Relaxed crystal structures

WB2 (P63/mmc), relaxed in PBE:
{"group": "P6_3/mmc", "cell": {"a": 3.02, "c": 14.038}, "sites": [["W", "4f", "1/3", "2/3", 0.1352], ["B", "2b", 0, 0, 0.25], ["B", "2d", "1/3", "2/3", 0.75], ["B", "4f", "1/3", "2/3", 0.977]]}

WB2 (P63/mmc), relaxed in PBE:
{"group": "P6_3/mmc", "cell": {"a": 2.931, "c": 7.755}, "sites": [["W", "2c", "1/3", "2/3", 0.25], ["B", "4f", "1/3", "2/3", 0.5406]]}

WB5 (P-6m2), relaxed in PBE:
{"group": "P-6m2", "cell": {"a": 5.2, "c": 6.369}, "sites": [["W", "1a", 0, 0, 0], ["W", "1c", "1/3", "2/3", 0], ["W", "1f", "2/3", "1/3", 0.5], ["B", "3k", 0.1192, 0.8808, 0.5], ["B", "12o", 0.332, -0.0026, 0.253]]}

WB4 (P63/mmc), relaxed in PBE:
{"group": "P6_3/mmc", "cell": {"a": 2.956, "c": 11}, "sites": [["W", "2c", "1/3", "2/3", 0.25], ["B", "4f", "1/3", "2/3", 0.4542], ["B", "4f", "1/3", "2/3", 0.611]]}

WB2 (P6/mmm), relaxed in PBE:
{"group": "P6/mmm", "cell": {"a": 3.019, "c": 3.368}, "sites": [["W", "1a", 0, 0, 0], ["B", "2d", "1/3", "2/3", 0.5]]}

WB6 (P63/mmc), relaxed in PBE:
{"group": "P6_3/mmc", "cell": {"a": 2.952, "c": 14.423}, "sites": [["W", "2c", "1/3", "2/3", 0.25], ["B", "4f", "1/3", "2/3", 0.4058], ["B", "4f", "1/3", "2/3", 0.5269], ["B", "4f", "1/3", "2/3", 0.6455]]}

WB6 (C2221), relaxed in PBE:
{"group": "C222_1", "cell": {"a": 3.011, "b": 5.121, "c": 14.264}, "sites": [["W", "4b", 0, 0.152, 0.25], ["B", "8c", 0.0069, 0.1821, 0.8576], ["B", "8c", 0.0052, 0.149, 0.4043], ["B", "8c", 0.1374, 0.1643, 0.5229]]}

WB6 (Pnnm), relaxed in PBE:
{"group": "Pnnm", "cell": {"a": 3.029, "b": 5.335, "c": 6.638}, "sites": [["W", "2a", 0, 0, 0], ["B", "4g", 0.2584, 0.5778, 0], ["B", "8h", 0.0098, 0.6683, 0.2422]]}

WB3 (R-3m), relaxed in PBE:
{"group": "R-3m", "cell": {"a": 3.012, "c": 26.127}, "sites": [["W", "6c", 0, 0, 0.0618], ["B", "6c", 0, 0, 0.3311], ["B", "6c", 0, 0, 0.1473], ["B", "6c", 0, 0, 0.2132]]}

ReB4 (P63/mmc), relaxed in PBE:
{"group": "P6_3/mmc", "cell": {"a": 2.934, "c": 10.831}, "sites": [["Re", "2c", "1/3", "2/3", 0.25], ["B", "4f", "1/3", "2/3", 0.4579], ["B", "4f", "1/3", "2/3", 0.6151]]}

W3B16 (P3m1), relaxed in PBE:
{"group": "P3m1", "cell": {"a": 5.238, "c": 6.433}, "sites": [["W", "1a", 0, 0, 0.0044], ["W", "1b", "1/3", "2/3", 0], ["W", "1c", "2/3", "1/3", 0.5105], ["B", "3d", 0.133, 0.867, 0.5078], ["B", "6e", 0.3334, 0.0024, 0.2513], ["B", "6e", 0.3324, -0.0016, 0.7527], ["B", "1b", "1/3", "2/3", 0.3716]]}
